Relaxed structures: R-3m B13C2(0001) on I4/mmm NbGa3(101)

4 cells of B13C2(0001) on 6 of NbGa3(101), with [1-100] along [10-1]; the film is strained by +0.4% and −3.1% in the plane and +0.7% along its normal. The learned potential PET-MAD placed the film on the substrate, for up to three pairs of terminations. DFT then relaxed up to 6 Å on each side of the interface, with the rest of the substrate held and the rest of the film rigid, and the same atoms of each slab alone.

The interface (156 B, 24 C, 72 Ga and 24 Nb atoms), relaxed in r2SCAN+rVV10:
276
Lattice="0 9.476 0 -11.3368 0 0 0 0 38.4" pbc="T T F"
Ga -9.443 3.712 6.604
Ga -5.664 3.712 6.604
Ga -1.885 3.712 6.604
Ga -11.332 8.45 6.604
Ga -7.553 8.45 6.604
Ga -3.774 8.45 6.604
Ga -11.335 2.054 7.254
Ga -7.556 2.054 7.254
Ga -3.778 2.054 7.254
Ga -9.446 6.792 7.254
Ga -5.667 6.792 7.254
Ga -1.888 6.792 7.254
Nb -9.446 0.205 8.215
Nb -5.667 0.205 8.215
Nb -1.888 0.205 8.215
Nb -11.335 4.943 8.215
Nb -7.556 4.943 8.215
Nb -3.777 4.943 8.215
Ga -9.446 2.938 9.145
Ga -5.667 2.938 9.145
Ga -1.888 2.938 9.145
Ga -7.557 7.676 9.145
Ga -3.778 7.676 9.145
Ga 0.001 7.676 9.145
Ga -11.335 0.954 9.936
Ga -7.556 0.954 9.936
Ga -3.777 0.954 9.936
Ga -9.446 5.692 9.936
Ga -5.667 5.692 9.936
Ga -1.888 5.692 9.936
Ga -7.558 3.715 10.829
Ga -3.779 3.715 10.829
Ga 0 3.715 10.829
Ga -9.448 8.453 10.829
Ga -5.669 8.453 10.829
Ga -1.89 8.453 10.829
Nb -9.447 1.724 11.699
Nb -5.668 1.724 11.699
Nb -1.89 1.724 11.699
Nb -7.558 6.462 11.699
Nb -3.779 6.462 11.699
Nb 0 6.462 11.699
Ga -9.447 4.47 12.565
Ga -5.668 4.47 12.565
Ga -1.89 4.47 12.565
Ga -7.558 9.208 12.565
Ga -3.779 9.208 12.565
Ga 0 9.208 12.565
Ga -7.558 2.478 13.432
Ga -3.779 2.478 13.432
Ga 0 2.478 13.432
Ga -9.447 7.216 13.432
Ga -5.668 7.216 13.432
Ga -1.89 7.216 13.432
Ga -9.451 0.49 14.343
Ga -5.663 0.494 14.334
Ga -1.885 0.496 14.335
Ga -7.558 5.222 14.312
Ga -3.765 5.228 14.324
Ga -0.01 5.225 14.329
Nb -1.881 3.227 15.121
Nb -7.561 7.957 15.142
Nb -3.755 7.981 15.149
Nb -9.445 3.225 15.179
Nb -5.671 3.224 15.153
Nb -0.016 7.974 15.161
Ga -9.467 5.945 16.029
Ga -5.653 5.958 16.009
Ga -1.879 5.958 16.047
Ga -7.555 1.225 16.062
Ga -3.752 1.193 16.081
Ga -0.021 1.192 16.088
Ga -3.726 3.797 16.896
Ga -9.459 8.547 16.926
Ga -5.645 8.577 16.902
Ga -0.043 3.779 16.958
Ga -7.548 3.932 16.968
Ga -1.894 8.644 17.055
Ga -5.685 1.961 17.846
Ga -3.735 6.716 17.811
Ga -9.438 1.933 17.882
Ga -7.559 6.613 17.854
Ga -0.067 6.746 17.852
Ga -1.899 1.949 17.961
Nb -5.506 4.708 18.524
Nb -9.582 4.708 18.641
Nb -1.905 4.732 18.638
Nb -7.547 9.383 18.6
Nb -3.877 0.038 18.749
Nb -11.238 0.031 18.755
Ga -5.641 7.359 19.446
Ga -9.437 7.318 19.546
Ga -3.803 2.568 19.627
Ga -7.466 2.846 19.624
Ga -1.93 7.311 19.597
Ga -0.051 2.534 19.709
B -9.09 9.22 20.397
B -5.991 9.206 20.426
B -1.859 0.854 20.469
B -3.665 4.441 20.549
B -0.346 4.455 20.469
B -9.187 4.053 20.635
B -10.285 5.529 20.637
B -7.529 0.706 20.651
B -4.984 5.632 20.658
B -5.704 4.146 20.753
B -2.776 8.91 20.758
B -0.986 8.878 20.75
B -1.931 5.12 21.183
B -10.443 0.325 21.278
B -4.619 0.342 21.286
B -6.42 5.59 21.618
B -1.882 1.987 21.784
B -7.538 1.84 21.906
B -2.812 3.512 21.891
B -0.968 3.516 21.871
B -10.384 6.682 21.856
B -4.713 6.745 21.926
B -9.511 8.256 21.884
B -5.546 8.305 21.941
B -8.444 3.419 21.952
B -6.624 3.41 21.955
B -11.311 8.219 21.979
B -3.765 8.249 22
C -10.404 1.336 22.501
C -4.665 1.349 22.509
C -7.485 6.111 22.496
C -1.881 6.091 22.477
B -8.866 6.851 22.846
B -9.025 2.07 22.893
B -6.037 2.069 22.904
B -3.334 2.106 22.887
B -0.404 2.101 22.875
B -3.215 6.829 22.924
B -0.522 6.819 22.907
B -7.523 4.549 22.987
B -1.874 4.618 23.028
B -6.137 6.896 22.987
B -10.395 9.336 23.073
B -4.662 9.357 23.097
B -1.865 1.303 23.486
B -0.411 3.737 23.544
B -10.357 6.019 23.518
B -7.537 1.274 23.573
B -8.99 3.717 23.596
B -6.078 3.702 23.619
B -3.324 3.736 23.566
B -4.673 6.049 23.588
B -0.491 8.447 23.621
B -8.909 8.471 23.553
B -6.137 8.512 23.601
B -3.225 8.463 23.633
C -10.361 4.479 23.85
C -4.705 4.488 23.857
C -7.536 9.21 23.863
C -1.855 9.24 23.862
B -8.452 2.384 24.625
B -6.609 2.375 24.634
B -2.778 2.393 24.598
B -0.944 2.395 24.592
B -11.279 7.112 24.621
B -9.425 7.116 24.592
B -7.527 3.93 24.655
B -1.86 3.923 24.651
B -5.593 7.143 24.655
B -3.757 7.135 24.651
B -10.353 8.642 24.675
B -4.687 8.662 24.699
B -10.357 4.489 25.299
B -4.688 4.489 25.299
B -7.523 9.227 25.299
B -1.854 9.227 25.299
B -11.273 1.843 25.95
B -9.441 1.847 25.945
B -5.605 1.843 25.95
B -3.773 1.847 25.945
B -8.439 6.581 25.95
B -6.607 6.585 25.945
B -2.77 6.581 25.95
B -0.939 6.585 25.945
B -10.357 0.319 25.956
B -4.688 0.319 25.956
B -7.522 5.057 25.956
B -1.854 5.057 25.956
C -10.357 4.521 26.738
C -4.689 4.521 26.738
C -7.523 9.259 26.738
C -1.854 9.259 26.738
B -8.912 0.509 27.023
B -6.134 0.512 27.021
B -3.244 0.509 27.023
B -0.466 0.512 27.021
B -10.356 2.968 27.026
B -4.688 2.968 27.026
B -6.078 5.247 27.023
B -0.41 5.247 27.023
B -8.968 5.25 27.021
B -3.3 5.25 27.021
B -7.522 7.706 27.026
B -1.854 7.706 27.026
B -8.912 2.15 27.63
B -6.133 2.151 27.629
B -3.244 2.15 27.63
B -0.465 2.151 27.629
B -7.523 4.43 27.623
B -1.855 4.43 27.623
B -8.967 6.889 27.629
B -6.078 6.888 27.63
B -3.299 6.889 27.629
B -0.41 6.888 27.63
B -10.357 9.168 27.623
B -4.689 9.168 27.623
C -7.524 2.876 28.021
C -1.855 2.876 28.021
C -10.358 7.614 28.021
C -4.689 7.614 28.021
B -11.238 0.826 28.677
B -9.472 0.825 28.679
B -5.57 0.826 28.677
B -3.803 0.825 28.679
B -10.356 2.347 28.668
B -4.688 2.347 28.668
B -8.404 5.564 28.677
B -6.637 5.563 28.679
B -2.735 5.564 28.677
B -0.969 5.563 28.679
B -7.522 7.085 28.668
B -1.854 7.085 28.668
B -7.53 2.812 29.488
B -1.862 2.812 29.488
B -10.365 7.55 29.488
B -4.696 7.55 29.488
B -8.406 0.285 29.922
B -6.635 0.285 29.92
B -2.738 0.285 29.922
B -0.967 0.285 29.92
B -10.355 3.508 29.931
B -4.687 3.508 29.931
B -11.241 5.023 29.922
B -9.469 5.024 29.92
B -5.572 5.023 29.922
B -3.801 5.024 29.92
B -7.521 8.246 29.931
B -1.853 8.246 29.931
B -7.518 1.405 30.983
B -1.85 1.405 30.983
C -7.517 2.972 30.96
C -1.848 2.972 30.96
B -8.913 3.71 30.976
B -6.119 3.713 30.985
B -3.245 3.71 30.976
B -0.451 3.713 30.985
B -10.353 6.143 30.983
B -4.684 6.143 30.983
C -10.351 7.71 30.96
C -4.682 7.71 30.96
B -6.079 8.448 30.976
B -0.411 8.448 30.976
B -8.953 8.451 30.985
B -3.285 8.451 30.985
B -9.05 0.642 31.469
B -5.979 0.644 31.457
B -3.382 0.642 31.469
B -0.311 0.644 31.457
B -10.352 2.826 31.496
B -4.684 2.826 31.496
B -8.814 5.382 31.457
B -6.216 5.38 31.469
B -3.145 5.382 31.457
B -0.548 5.38 31.469
B -7.518 7.564 31.496
B -1.849 7.564 31.496
C -10.351 1.348 31.809
C -4.683 1.348 31.809
C -7.517 6.085 31.809
C -1.848 6.085 31.809

The strained slab of R-3m B13C2(0001) alone (156 B and 24 C atoms), relaxed in r2SCAN+rVV10:
180
Lattice="0 9.476 0 -11.3368 0 0 0 0 25.6" pbc="T T F"
B -9.539 3.737 7.191
B -3.87 3.738 7.191
B -6.704 8.476 7.191
B -1.036 8.476 7.191
B -11.068 3.683 7.404
B -5.399 3.683 7.404
B -8.233 8.421 7.404
B -2.565 8.421 7.404
B -7.343 0.422 7.55
B -1.675 0.422 7.549
B -10.178 5.16 7.55
B -4.51 5.16 7.549
B -9.996 2.362 7.947
B -4.327 2.362 7.947
B -7.161 7.1 7.947
B -1.493 7.1 7.947
B -7.469 1.812 8.419
B -1.801 1.812 8.419
B -8.385 3.388 8.395
B -6.663 3.391 8.376
B -2.717 3.388 8.395
B -0.995 3.39 8.376
B -10.303 6.55 8.419
B -4.635 6.55 8.419
B -11.219 8.126 8.395
B -9.497 8.128 8.376
B -5.551 8.126 8.395
B -3.829 8.129 8.376
C -10.328 1.394 9.037
C -4.659 1.394 9.036
C -7.493 6.132 9.037
C -1.825 6.132 9.037
B -7.496 4.592 9.396
B -1.828 4.592 9.396
B -10.33 9.33 9.396
B -4.662 9.33 9.396
B -8.945 2.083 9.525
B -6.04 2.088 9.489
B -3.277 2.084 9.525
B -0.372 2.088 9.489
B -8.874 6.826 9.489
B -6.111 6.822 9.525
B -3.206 6.826 9.489
B -0.443 6.822 9.525
B -7.492 1.266 10.112
B -1.824 1.266 10.112
B -8.917 3.749 10.099
B -6.075 3.737 10.068
B -3.248 3.749 10.1
B -0.406 3.737 10.068
B -10.327 6.004 10.112
B -4.658 6.004 10.112
B -8.908 8.474 10.068
B -6.083 8.487 10.099
B -3.24 8.475 10.068
B -0.414 8.488 10.099
C -10.336 4.446 10.366
C -4.668 4.446 10.366
C -7.502 9.184 10.366
C -1.834 9.184 10.366
B -7.49 3.981 11.132
B -1.821 3.981 11.132
B -10.323 8.719 11.132
B -4.656 8.719 11.132
B -8.394 2.432 11.184
B -6.592 2.41 11.163
B -2.726 2.432 11.184
B -0.924 2.41 11.163
B -9.426 7.148 11.163
B -3.758 7.148 11.163
B -11.228 7.17 11.184
B -5.56 7.17 11.184
B -10.331 4.505 11.812
B -4.662 4.505 11.812
B -7.497 9.243 11.812
B -1.828 9.243 11.812
B -10.331 0.334 12.469
B -4.662 0.334 12.469
B -11.247 1.858 12.464
B -9.415 1.862 12.459
B -5.579 1.858 12.464
B -3.747 1.862 12.459
B -7.496 5.072 12.469
B -1.828 5.072 12.469
B -8.413 6.596 12.464
B -6.581 6.6 12.459
B -2.744 6.596 12.464
B -0.912 6.6 12.459
C -10.331 4.537 13.252
C -4.662 4.537 13.252
C -7.497 9.275 13.252
C -1.828 9.275 13.252
B -8.886 0.524 13.536
B -6.108 0.527 13.535
B -3.218 0.524 13.536
B -0.439 0.527 13.535
B -10.33 2.983 13.54
B -4.662 2.983 13.54
B -8.942 5.265 13.535
B -6.052 5.262 13.536
B -3.274 5.265 13.535
B -0.384 5.262 13.536
B -7.496 7.721 13.54
B -1.828 7.721 13.54
B -8.886 2.165 14.144
B -6.107 2.166 14.142
B -3.218 2.165 14.144
B -0.439 2.166 14.142
B -7.497 4.445 14.137
B -1.828 4.445 14.137
B -8.941 6.904 14.142
B -6.052 6.903 14.144
B -3.273 6.904 14.142
B -0.384 6.903 14.144
B -10.331 9.183 14.137
B -4.663 9.183 14.137
C -7.497 2.891 14.535
C -1.829 2.891 14.535
C -10.332 7.629 14.535
C -4.663 7.629 14.535
B -11.212 0.841 15.191
B -9.445 0.841 15.193
B -5.543 0.841 15.191
B -3.777 0.841 15.193
B -10.33 2.362 15.182
B -4.662 2.362 15.182
B -8.378 5.579 15.191
B -6.611 5.579 15.193
B -2.709 5.579 15.191
B -0.943 5.579 15.193
B -7.496 7.1 15.182
B -1.828 7.1 15.182
B -7.504 2.827 16.001
B -1.836 2.827 16.001
B -10.338 7.565 16.001
B -4.67 7.565 16.001
B -8.38 0.3 16.436
B -6.609 0.301 16.433
B -2.712 0.3 16.436
B -0.941 0.301 16.433
B -10.329 3.523 16.445
B -4.661 3.523 16.445
B -11.215 5.038 16.436
B -9.443 5.039 16.433
B -5.546 5.038 16.436
B -3.775 5.039 16.433
B -7.495 8.261 16.445
B -1.827 8.261 16.445
B -7.492 1.42 17.496
B -1.824 1.42 17.496
C -7.491 2.987 17.474
C -1.822 2.987 17.474
B -8.887 3.726 17.49
B -6.093 3.728 17.499
B -3.219 3.726 17.49
B -0.425 3.728 17.499
B -10.327 6.158 17.496
B -4.658 6.158 17.496
C -10.325 7.725 17.474
C -4.656 7.725 17.474
B -8.927 8.466 17.499
B -6.053 8.463 17.49
B -3.259 8.466 17.499
B -0.385 8.463 17.49
B -9.024 0.657 17.983
B -5.953 0.659 17.971
B -3.356 0.657 17.983
B -0.285 0.659 17.971
B -10.326 2.841 18.01
B -4.657 2.841 18.01
B -8.787 5.397 17.971
B -6.19 5.395 17.983
B -3.119 5.397 17.971
B -0.522 5.395 17.983
B -7.492 7.579 18.01
B -1.823 7.579 18.01
C -10.325 1.363 18.323
C -4.657 1.363 18.323
C -7.491 6.101 18.323
C -1.822 6.101 18.323
